Relaxed structures from a DFT study of the Ti-terminated rock-salt TiN(111) / Al-terminated θ-CuAl2(110) junction

They can include metastable forms and reference structures, such as a clean host or a free molecule. Learned potentials proposed many of the starting structures, and made any amorphous part.

The stack (Al68Cu41N76Ti95, net moment 20.7 μB), relaxed in r2SCAN under constraints:
280
Lattice="12.9287 0 0 -6.5787 11.2119 0 0 0 35" pbc="T T F"
Ti 0.004 0.017 6.5
Ti 7.823 0.607 6.5
Ti 2.714 1.197 6.5
Ti 10.533 1.788 6.5
Ti 5.423 2.378 6.5
Ti 0.314 2.968 6.5
Ti 8.133 3.558 6.5
Ti 3.024 4.148 6.5
Ti -2.086 4.738 6.5
Ti 5.733 5.328 6.5
Ti 0.624 5.918 6.5
Ti 8.443 6.508 6.5
Ti 3.334 7.098 6.5
Ti -1.776 7.689 6.5
Ti 6.044 8.279 6.5
Ti 0.934 8.869 6.5
Ti -4.175 9.459 6.5
Ti 3.644 10.049 6.5
Ti -1.465 10.639 6.5
N 9.526 0.409 7.728
N 4.416 0.999 7.728
N -0.693 1.589 7.728
N 7.126 2.179 7.728
N 2.017 2.769 7.728
N 9.836 3.359 7.728
N 4.726 3.949 7.728
N -0.383 4.539 7.728
N 7.436 5.13 7.728
N 2.327 5.72 7.728
N -2.783 6.31 7.728
N 5.037 6.9 7.728
N -0.073 7.49 7.728
N 7.746 8.08 7.728
N 2.637 8.67 7.728
N -2.473 9.26 7.728
N 5.347 9.85 7.728
N 0.237 10.44 7.728
N -4.872 11.03 7.728
Ti 11.228 0.21 8.957
Ti 6.119 0.8 8.957
Ti 1.01 1.39 8.957
Ti 8.829 1.98 8.957
Ti 3.719 2.571 8.957
Ti -1.39 3.161 8.957
Ti 6.429 3.751 8.957
Ti 1.32 4.341 8.957
Ti 9.139 4.931 8.957
Ti 4.03 5.521 8.957
Ti -1.08 6.111 8.957
Ti 6.739 6.701 8.957
Ti 1.63 7.291 8.957
Ti -3.48 7.881 8.957
Ti 4.34 8.471 8.957
Ti -0.77 9.062 8.957
Ti 7.049 9.652 8.957
Ti 1.94 10.242 8.957
Ti -3.169 10.832 8.957
N 0.003 0.012 10.185
N 7.822 0.602 10.185
N 2.712 1.192 10.185
N 10.532 1.782 10.185
N 5.422 2.372 10.185
N 0.313 2.962 10.185
N 8.132 3.552 10.185
N 3.022 4.142 10.185
N -2.087 4.732 10.185
N 5.732 5.322 10.185
N 0.623 5.912 10.185
N 8.442 6.503 10.185
N 3.333 7.093 10.185
N -1.777 7.683 10.185
N 6.042 8.273 10.185
N 0.933 8.863 10.185
N -4.177 9.453 10.185
N 3.643 10.043 10.185
N -1.467 10.633 10.185
Ti 9.527 0.4 11.431
Ti 4.419 0.988 11.427
Ti -0.701 1.577 11.426
Ti 7.128 2.174 11.431
Ti 2.019 2.756 11.41
Ti 9.83 3.353 11.426
Ti 4.729 3.94 11.418
Ti -0.386 4.532 11.413
Ti 7.433 5.118 11.418
Ti 2.328 5.716 11.414
Ti -2.79 6.308 11.412
Ti 5.039 6.898 11.424
Ti -0.071 7.489 11.414
Ti 7.742 8.078 11.431
Ti 2.638 8.666 11.431
Ti -2.474 9.254 11.422
Ti 5.343 9.842 11.426
Ti 0.24 10.44 11.418
Ti -4.879 11.025 11.424
N 1.008 1.374 12.65
N 3.726 2.55 12.65
N -1.402 3.151 12.65
N 1.319 4.329 12.63
N 9.132 4.924 12.649
N 4.028 5.519 12.648
N -1.084 6.107 12.631
N 1.639 7.289 12.647
N -0.762 9.067 12.644
N 11.22 0.204 12.665
N 6.123 0.794 12.659
N 8.831 1.978 12.667
N 6.434 3.737 12.66
N 6.73 6.697 12.654
N -3.485 7.888 12.652
N 4.338 8.465 12.669
N 7.049 9.64 12.667
N 1.946 10.244 12.66
N -3.175 10.82 12.659
Ti 7.824 0.613 13.915
Ti 2.718 1.173 13.905
Ti 10.523 1.792 13.943
Ti 5.426 2.36 13.915
Ti 0.293 2.943 13.871
Ti 8.137 3.542 13.929
Ti 3.026 4.113 13.865
Ti -2.085 4.717 13.88
Ti 5.738 5.306 13.883
Ti 0.638 5.924 13.866
Ti 8.44 6.512 13.88
Ti 3.326 7.096 13.934
Ti -1.785 7.685 13.86
Ti 6.023 8.271 13.926
Ti 0.957 8.851 13.895
Ti -4.172 9.459 13.935
Ti 3.659 10.03 13.92
Ti -1.472 10.637 13.91
Ti 6.342 11.197 13.889
N 9.528 0.42 15.149
N -0.72 1.587 15.136
N 2.019 2.745 15.094
N 4.725 3.904 15.075
N -0.4 4.524 15.064
N 7.446 5.122 15.126
N 2.322 5.702 15.121
N -2.788 6.33 15.08
N 5.014 6.885 15.148
N -0.037 7.474 15.078
N 0.24 10.439 15.111
N -4.873 11.009 15.138
N 4.423 0.972 15.158
N 7.144 2.176 15.173
N 9.835 3.348 15.183
N 7.75 8.068 15.153
N 2.63 8.642 15.187
N -2.474 9.279 15.151
N 5.329 9.805 15.164
Ti 1.288 4.302 16.147
Ti -1.071 6.125 16.134
Ti 0.978 1.403 16.186
Ti 9.159 4.979 16.212
Ti 4.024 5.444 16.204
Ti 6.718 6.675 16.247
Ti -0.733 9.029 16.16
Ti 1.934 10.253 16.228
Ti 11.23 0.166 16.254
Ti 6.131 0.773 16.317
Ti 3.698 2.543 16.27
Ti 6.427 3.75 16.262
Ti -3.435 7.898 16.317
Ti 7.028 9.635 16.302
Ti 8.833 1.962 16.432
Ti -1.38 3.205 16.376
Ti 1.595 7.215 16.41
Ti 4.317 8.443 16.394
Ti -3.186 10.838 16.406
Al 0.091 5.237 18.329
Al 8.381 6.689 18.339
Al 1.005 0.19 18.445
Cu 0.515 2.838 18.425
Al 4.683 3.758 18.371
Cu 2.452 4.6 18.438
Cu -2.306 5.813 18.429
Cu -0.522 7.596 18.433
Cu 1.24 9.217 18.437
Al -1.192 10.167 18.417
Cu 3.182 10.828 18.369
Cu 11.622 1.253 18.491
Cu 8.703 4.181 18.529
Cu 4.256 6.361 18.508
Cu 6.178 7.765 18.503
Cu -4.652 9.185 18.528
Cu 4.913 1.291 18.551
Cu 6.9 2.718 18.555
Al 7.602 0.489 18.883
Al 5.254 9.881 18.952
Al 2.729 2.09 19.133
Al -1.982 3.442 19.265
Al 6.489 5.285 19.286
Al 2.028 7.049 19.296
Al -2.676 8.183 19.439
Al 2.713 9.539 20.517
Al 10.234 0.936 20.554
Al 0.097 1.483 20.624
Al 8.362 2.928 20.639
Al 1.061 4.147 20.597
Al 3.779 4.867 20.63
Al 9.272 5.61 20.638
Al -0.885 6.232 20.636
Al 4.675 7.565 20.621
Al -0.063 8.984 20.62
Al 5.529 2.636 20.695
Al 7.526 7.862 20.67
Al -4.572 10.534 20.697
Al -1.88 11.177 20.714
Al 7.487 0.439 21.805
Al 5.541 10.037 21.833
Al 2.859 2.019 21.902
Al -1.798 3.604 21.994
Al 6.519 5.238 21.974
Al 1.904 6.862 22.011
Al -2.756 8.451 22.072
Cu 11.636 1.196 22.706
Cu 0.54 2.829 22.693
Cu 7.001 2.833 22.726
Cu 2.375 4.439 22.709
Cu 8.828 4.419 22.743
Cu -2.258 6.015 22.724
Cu 4.209 6.057 22.739
Cu -0.421 7.631 22.706
Cu 6.036 7.641 22.718
Cu -5.097 9.247 22.746
Cu 1.388 9.274 22.699
Cu 3.22 10.836 22.683
Cu 5.191 1.239 22.753
Cu -3.24 10.854 22.75
Al 1.027 0.43 23.458
Al 9.322 2.032 23.458
Al 4.688 3.634 23.458
Al 0.054 5.235 23.458
Al 8.349 6.837 23.458
Al 3.715 8.439 23.458
Al -0.918 10.04 23.458
Al 3.751 1.011 24.812
Al 6.597 1.451 24.812
Al -0.883 2.612 24.812
Al 1.964 3.053 24.812
Al 7.412 4.214 24.812
Al -2.67 4.655 24.812
Al 2.778 5.816 24.812
Al 5.625 6.256 24.812
Al -1.855 7.417 24.812
Al 0.991 7.858 24.812
Al 6.44 9.019 24.812
Al -3.643 9.46 24.812
Al 1.806 10.621 24.812
Al 4.652 11.062 24.812
Al 1.027 0.43 26.166
Al 9.322 2.032 26.166
Al 4.688 3.634 26.166
Al 0.054 5.235 26.166
Al 8.349 6.837 26.166
Al 3.715 8.439 26.166
Al -0.918 10.04 26.166
Cu 5.174 1.231 26.919
Cu 11.639 1.231 26.919
Cu 0.54 2.833 26.919
Cu 7.005 2.833 26.919
Cu 2.371 4.434 26.919
Cu 8.835 4.434 26.919
Cu -2.263 6.036 26.919
Cu 4.202 6.036 26.919
Cu -0.432 7.638 26.919
Cu 6.032 7.638 26.919
Cu -5.066 9.239 26.919
Cu 1.399 9.239 26.919
Cu -3.235 10.841 26.919
Cu 3.229 10.841 26.919
Al 7.491 0.43 27.673
Al 2.857 2.032 27.673
Al -1.776 3.634 27.673
Al 6.519 5.235 27.673
Al 1.885 6.837 27.673
Al -2.749 8.439 27.673
Al 5.546 10.04 27.673

One of the parted halves (N76Ti95), relaxed in r2SCAN with the first 76 atoms held:
171
Lattice="12.9287 0 0 -6.5787 11.2119 0 0 0 35" pbc="T T F"
Ti 0.004 0.017 6.5
Ti 7.823 0.607 6.5
Ti 2.714 1.197 6.5
Ti 10.533 1.788 6.5
Ti 5.423 2.378 6.5
Ti 0.314 2.968 6.5
Ti 8.133 3.558 6.5
Ti 3.024 4.148 6.5
Ti -2.086 4.738 6.5
Ti 5.733 5.328 6.5
Ti 0.624 5.918 6.5
Ti 8.443 6.508 6.5
Ti 3.334 7.098 6.5
Ti -1.776 7.689 6.5
Ti 6.044 8.279 6.5
Ti 0.934 8.869 6.5
Ti -4.175 9.459 6.5
Ti 3.644 10.049 6.5
Ti -1.465 10.639 6.5
N 9.526 0.409 7.728
N 4.416 0.999 7.728
N -0.693 1.589 7.728
N 7.126 2.179 7.728
N 2.017 2.769 7.728
N 9.836 3.359 7.728
N 4.726 3.949 7.728
N -0.383 4.539 7.728
N 7.436 5.13 7.728
N 2.327 5.72 7.728
N -2.783 6.31 7.728
N 5.037 6.9 7.728
N -0.073 7.49 7.728
N 7.746 8.08 7.728
N 2.637 8.67 7.728
N -2.473 9.26 7.728
N 5.347 9.85 7.728
N 0.237 10.44 7.728
N -4.872 11.03 7.728
Ti 11.228 0.21 8.957
Ti 6.119 0.8 8.957
Ti 1.01 1.39 8.957
Ti 8.829 1.98 8.957
Ti 3.719 2.571 8.957
Ti -1.39 3.161 8.957
Ti 6.429 3.751 8.957
Ti 1.32 4.341 8.957
Ti 9.139 4.931 8.957
Ti 4.03 5.521 8.957
Ti -1.08 6.111 8.957
Ti 6.739 6.701 8.957
Ti 1.63 7.291 8.957
Ti -3.48 7.881 8.957
Ti 4.34 8.471 8.957
Ti -0.77 9.062 8.957
Ti 7.049 9.652 8.957
Ti 1.94 10.242 8.957
Ti -3.169 10.832 8.957
N 0.003 0.012 10.185
N 7.822 0.602 10.185
N 2.712 1.192 10.185
N 10.532 1.782 10.185
N 5.422 2.372 10.185
N 0.313 2.962 10.185
N 8.132 3.552 10.185
N 3.022 4.142 10.185
N -2.087 4.732 10.185
N 5.732 5.322 10.185
N 0.623 5.912 10.185
N 8.442 6.503 10.185
N 3.333 7.093 10.185
N -1.777 7.683 10.185
N 6.042 8.273 10.185
N 0.933 8.863 10.185
N -4.177 9.453 10.185
N 3.643 10.043 10.185
N -1.467 10.633 10.185
Ti 9.524 0.402 11.42
Ti 4.415 0.993 11.421
Ti -0.695 1.584 11.421
Ti 7.125 2.174 11.42
Ti 2.016 2.763 11.421
Ti 9.835 3.354 11.42
Ti 4.725 3.944 11.42
Ti -0.384 4.533 11.42
Ti 7.435 5.123 11.421
Ti 2.326 5.714 11.42
Ti -2.784 6.305 11.421
Ti 5.035 6.894 11.42
Ti -0.074 7.483 11.42
Ti 7.745 8.074 11.421
Ti 2.635 8.664 11.42
Ti -2.473 9.254 11.421
Ti 5.346 9.845 11.42
Ti 0.236 10.435 11.421
Ti -4.874 11.024 11.42
N 11.227 0.204 12.643
N 6.118 0.794 12.643
N 1.008 1.384 12.643
N 8.828 1.974 12.643
N 3.718 2.564 12.644
N -1.391 3.154 12.644
N 6.428 3.745 12.643
N 1.319 4.334 12.643
N 9.137 4.925 12.643
N 4.028 5.515 12.644
N -1.081 6.105 12.644
N 6.738 6.695 12.644
N 1.628 7.285 12.643
N -3.481 7.875 12.644
N 4.338 8.465 12.643
N -0.771 9.055 12.643
N 7.048 9.646 12.644
N 1.939 10.236 12.644
N -3.171 10.826 12.644
Ti 0.001 0.005 13.899
Ti 7.82 0.596 13.899
Ti 2.711 1.186 13.899
Ti 10.53 1.776 13.899
Ti 5.421 2.366 13.898
Ti 0.311 2.956 13.899
Ti 8.13 3.546 13.899
Ti 3.021 4.136 13.899
Ti -2.088 4.727 13.897
Ti 5.731 5.317 13.898
Ti 0.621 5.907 13.898
Ti 8.441 6.497 13.899
Ti 3.331 7.087 13.898
Ti -1.778 7.677 13.899
Ti 6.041 8.268 13.898
Ti 0.931 8.858 13.898
Ti -4.178 9.447 13.899
Ti 3.641 10.038 13.899
Ti -1.468 10.628 13.899
N 9.523 0.397 15.133
N 4.414 0.987 15.133
N -0.695 1.578 15.133
N 7.123 2.168 15.133
N 2.014 2.758 15.133
N 9.833 3.348 15.133
N 4.724 3.939 15.133
N -0.385 4.528 15.133
N 7.434 5.118 15.133
N 2.324 5.708 15.133
N -2.785 6.298 15.133
N 5.034 6.889 15.133
N -0.076 7.478 15.133
N 7.744 8.069 15.133
N 2.634 8.659 15.133
N -2.475 9.249 15.133
N 5.344 9.839 15.133
N 0.235 10.429 15.133
N -4.875 11.019 15.133
Ti 11.227 0.199 16.243
Ti 6.116 0.788 16.244
Ti 1.007 1.378 16.244
Ti 8.826 1.968 16.244
Ti 3.717 2.559 16.244
Ti -1.393 3.149 16.244
Ti 6.427 3.74 16.243
Ti 1.318 4.329 16.244
Ti 9.137 4.919 16.244
Ti 4.027 5.509 16.243
Ti -1.083 6.099 16.243
Ti 6.737 6.689 16.244
Ti 1.627 7.28 16.244
Ti -3.482 7.87 16.244
Ti 4.337 8.46 16.243
Ti -0.772 9.05 16.244
Ti 7.046 9.639 16.244
Ti 1.938 10.23 16.244
Ti -3.172 10.82 16.244

One of the parted halves (N76Ti95, net moment 36.7 μB), relaxed in r2SCAN with the first 76 atoms held:
171
Lattice="12.9287 0 0 -6.5787 11.2119 0 0 0 35" pbc="T T F"
Ti 0.004 0.017 6.5
Ti 7.823 0.607 6.5
Ti 2.714 1.197 6.5
Ti 10.533 1.788 6.5
Ti 5.423 2.378 6.5
Ti 0.314 2.968 6.5
Ti 8.133 3.558 6.5
Ti 3.024 4.148 6.5
Ti -2.086 4.738 6.5
Ti 5.733 5.328 6.5
Ti 0.624 5.918 6.5
Ti 8.443 6.508 6.5
Ti 3.334 7.098 6.5
Ti -1.776 7.689 6.5
Ti 6.044 8.279 6.5
Ti 0.934 8.869 6.5
Ti -4.175 9.459 6.5
Ti 3.644 10.049 6.5
Ti -1.465 10.639 6.5
N 9.526 0.409 7.728
N 4.416 0.999 7.728
N -0.693 1.589 7.728
N 7.126 2.179 7.728
N 2.017 2.769 7.728
N 9.836 3.359 7.728
N 4.726 3.949 7.728
N -0.383 4.539 7.728
N 7.436 5.13 7.728
N 2.327 5.72 7.728
N -2.783 6.31 7.728
N 5.037 6.9 7.728
N -0.073 7.49 7.728
N 7.746 8.08 7.728
N 2.637 8.67 7.728
N -2.473 9.26 7.728
N 5.347 9.85 7.728
N 0.237 10.44 7.728
N -4.872 11.03 7.728
Ti 11.228 0.21 8.957
Ti 6.119 0.8 8.957
Ti 1.01 1.39 8.957
Ti 8.829 1.98 8.957
Ti 3.719 2.571 8.957
Ti -1.39 3.161 8.957
Ti 6.429 3.751 8.957
Ti 1.32 4.341 8.957
Ti 9.139 4.931 8.957
Ti 4.03 5.521 8.957
Ti -1.08 6.111 8.957
Ti 6.739 6.701 8.957
Ti 1.63 7.291 8.957
Ti -3.48 7.881 8.957
Ti 4.34 8.471 8.957
Ti -0.77 9.062 8.957
Ti 7.049 9.652 8.957
Ti 1.94 10.242 8.957
Ti -3.169 10.832 8.957
N 0.003 0.012 10.185
N 7.822 0.602 10.185
N 2.712 1.192 10.185
N 10.532 1.782 10.185
N 5.422 2.372 10.185
N 0.313 2.962 10.185
N 8.132 3.552 10.185
N 3.022 4.142 10.185
N -2.087 4.732 10.185
N 5.732 5.322 10.185
N 0.623 5.912 10.185
N 8.442 6.503 10.185
N 3.333 7.093 10.185
N -1.777 7.683 10.185
N 6.042 8.273 10.185
N 0.933 8.863 10.185
N -4.177 9.453 10.185
N 3.643 10.043 10.185
N -1.467 10.633 10.185
Ti 9.524 0.403 11.418
Ti 4.415 0.993 11.418
Ti -0.694 1.583 11.418
Ti 7.125 2.173 11.418
Ti 2.016 2.763 11.418
Ti 9.835 3.353 11.418
Ti 4.725 3.944 11.418
Ti -0.384 4.534 11.418
Ti 7.435 5.124 11.418
Ti 2.326 5.714 11.418
Ti -2.784 6.304 11.418
Ti 5.035 6.894 11.417
Ti -0.074 7.484 11.417
Ti 7.745 8.074 11.418
Ti 2.636 8.664 11.418
Ti -2.474 9.254 11.418
Ti 5.346 9.844 11.418
Ti 0.236 10.435 11.418
Ti -4.873 11.025 11.418
N 11.227 0.204 12.652
N 6.118 0.794 12.652
N 1.008 1.385 12.652
N 8.828 1.975 12.652
N 3.718 2.565 12.652
N -1.391 3.155 12.652
N 6.428 3.745 12.652
N 1.319 4.335 12.652
N 9.138 4.925 12.652
N 4.028 5.515 12.652
N -1.081 6.105 12.652
N 6.738 6.695 12.652
N 1.629 7.286 12.652
N -3.481 7.876 12.652
N 4.338 8.466 12.652
N -0.771 9.056 12.652
N 7.048 9.646 12.652
N 1.939 10.236 12.652
N -3.171 10.826 12.652
Ti 0.002 0.006 13.9
Ti 7.821 0.597 13.9
Ti 2.711 1.187 13.9
Ti 10.531 1.777 13.899
Ti 5.421 2.367 13.899
Ti 0.312 2.957 13.899
Ti 8.131 3.547 13.899
Ti 3.021 4.137 13.899
Ti -2.088 4.727 13.899
Ti 5.731 5.317 13.899
Ti 0.622 5.907 13.899
Ti 8.441 6.497 13.899
Ti 3.332 7.088 13.899
Ti -1.778 7.678 13.9
Ti 6.041 8.268 13.899
Ti 0.932 8.858 13.899
Ti -4.177 9.448 13.899
Ti 3.642 10.038 13.9
Ti -1.468 10.628 13.9
N 9.524 0.397 15.13
N 4.414 0.988 15.13
N -0.695 1.578 15.13
N 7.124 2.168 15.13
N 2.014 2.758 15.129
N 9.834 3.348 15.13
N 4.724 3.938 15.129
N -0.385 4.528 15.13
N 7.434 5.118 15.129
N 2.325 5.708 15.129
N -2.785 6.298 15.13
N 5.034 6.888 15.13
N -0.075 7.478 15.13
N 7.744 8.069 15.129
N 2.635 8.659 15.13
N -2.475 9.249 15.13
N 5.344 9.839 15.13
N 0.235 10.429 15.129
N -4.874 11.019 15.13
Ti 11.226 0.198 16.263
Ti 6.117 0.788 16.263
Ti 1.007 1.378 16.263
Ti 8.827 1.968 16.263
Ti 3.717 2.559 16.263
Ti -1.393 3.148 16.263
Ti 6.427 3.739 16.262
Ti 1.318 4.329 16.262
Ti 9.137 4.919 16.262
Ti 4.027 5.508 16.263
Ti -1.082 6.099 16.263
Ti 6.737 6.689 16.263
Ti 1.627 7.279 16.262
Ti -3.482 7.869 16.262
Ti 4.337 8.459 16.263
Ti -0.772 9.05 16.263
Ti 7.047 9.64 16.263
Ti 1.937 10.23 16.263
Ti -3.172 10.819 16.263

One of the parted halves (Al70Cu42), relaxed in r2SCAN with the first 49 atoms held:
112
Lattice="12.9287 0 0 -6.5787 11.2119 0 0 0 35" pbc="T T F"
Al 2.599 1.463 23.441
Al 10.894 3.065 23.441
Al 6.26 4.666 23.441
Al 1.626 6.268 23.441
Al -3.007 7.87 23.441
Al 5.288 9.472 23.441
Al 0.654 11.073 23.441
Al 9.957 0.442 24.795
Al -0.125 0.883 24.795
Al 5.323 2.044 24.795
Al 8.17 2.484 24.795
Al 0.689 3.645 24.795
Al 3.536 4.086 24.795
Al 8.984 5.247 24.795
Al -1.098 5.688 24.795
Al 4.351 6.849 24.795
Al 7.197 7.289 24.795
Al -0.283 8.45 24.795
Al 2.563 8.891 24.795
Al -4.917 10.052 24.795
Al -2.07 10.493 24.795
Al 2.599 1.463 26.149
Al 10.894 3.065 26.149
Al 6.26 4.666 26.149
Al 1.626 6.268 26.149
Al -3.007 7.87 26.149
Al 5.288 9.472 26.149
Al 0.654 11.073 26.149
Cu 4.916 0.662 26.903
Cu 11.38 0.662 26.903
Cu 0.282 2.264 26.903
Cu 6.746 2.264 26.903
Cu 2.113 3.866 26.903
Cu 8.577 3.866 26.903
Cu -2.521 5.467 26.903
Cu 3.943 5.467 26.903
Cu -0.691 7.069 26.903
Cu 5.774 7.069 26.903
Cu 1.14 8.671 26.903
Cu 7.604 8.671 26.903
Cu -3.494 10.272 26.903
Cu 2.971 10.272 26.903
Al 9.063 1.463 27.656
Al 4.429 3.065 27.656
Al -0.204 4.666 27.656
Al 8.091 6.268 27.656
Al 3.457 7.87 27.656
Al -1.177 9.472 27.656
Al -5.811 11.073 27.656
Al 2.598 1.463 18.102
Al 10.893 3.065 18.102
Al 6.26 4.667 18.102
Al 1.626 6.269 18.102
Al -3.008 7.87 18.102
Al 5.287 9.472 18.102
Al 0.654 11.074 18.102
Cu 4.915 0.663 18.544
Cu 11.38 0.663 18.545
Cu 0.282 2.264 18.544
Cu 6.746 2.264 18.545
Cu 2.112 3.866 18.545
Cu 8.576 3.866 18.544
Cu -2.522 5.468 18.545
Cu 3.943 5.468 18.544
Cu -0.691 7.069 18.544
Cu 5.773 7.069 18.545
Cu 1.14 8.671 18.545
Cu 7.604 8.671 18.544
Cu -3.494 10.273 18.545
Cu 2.97 10.273 18.544
Al 9.063 1.463 19.193
Al 4.429 3.065 19.193
Al -0.205 4.667 19.193
Al 8.09 6.268 19.193
Al 3.457 7.87 19.192
Al -1.177 9.472 19.193
Al -5.811 11.074 19.193
Al 3.508 0.427 20.634
Al 6.323 0.898 20.634
Al -1.125 2.029 20.634
Al 1.689 2.5 20.634
Al 7.169 3.63 20.634
Al 9.984 4.101 20.634
Al 2.536 5.232 20.634
Al 5.35 5.703 20.634
Al -2.098 6.834 20.634
Al 0.717 7.305 20.634
Al 6.197 8.435 20.634
Al -3.917 8.907 20.634
Al 1.563 10.037 20.634
Al 4.378 10.508 20.634
Al 9.063 1.463 21.94
Al 4.429 3.065 21.941
Al -0.204 4.666 21.94
Al 8.09 6.268 21.94
Al 3.457 7.87 21.94
Al -1.177 9.472 21.94
Al -5.81 11.073 21.94
Cu 4.916 0.662 22.714
Cu 11.38 0.662 22.712
Cu 0.282 2.264 22.714
Cu 6.746 2.264 22.712
Cu 2.113 3.866 22.712
Cu 8.577 3.866 22.714
Cu -2.521 5.467 22.712
Cu 3.943 5.467 22.714
Cu -0.691 7.069 22.714
Cu 5.774 7.069 22.712
Cu 1.14 8.671 22.712
Cu 7.604 8.671 22.714
Cu -3.494 10.272 22.712
Cu 2.971 10.272 22.714
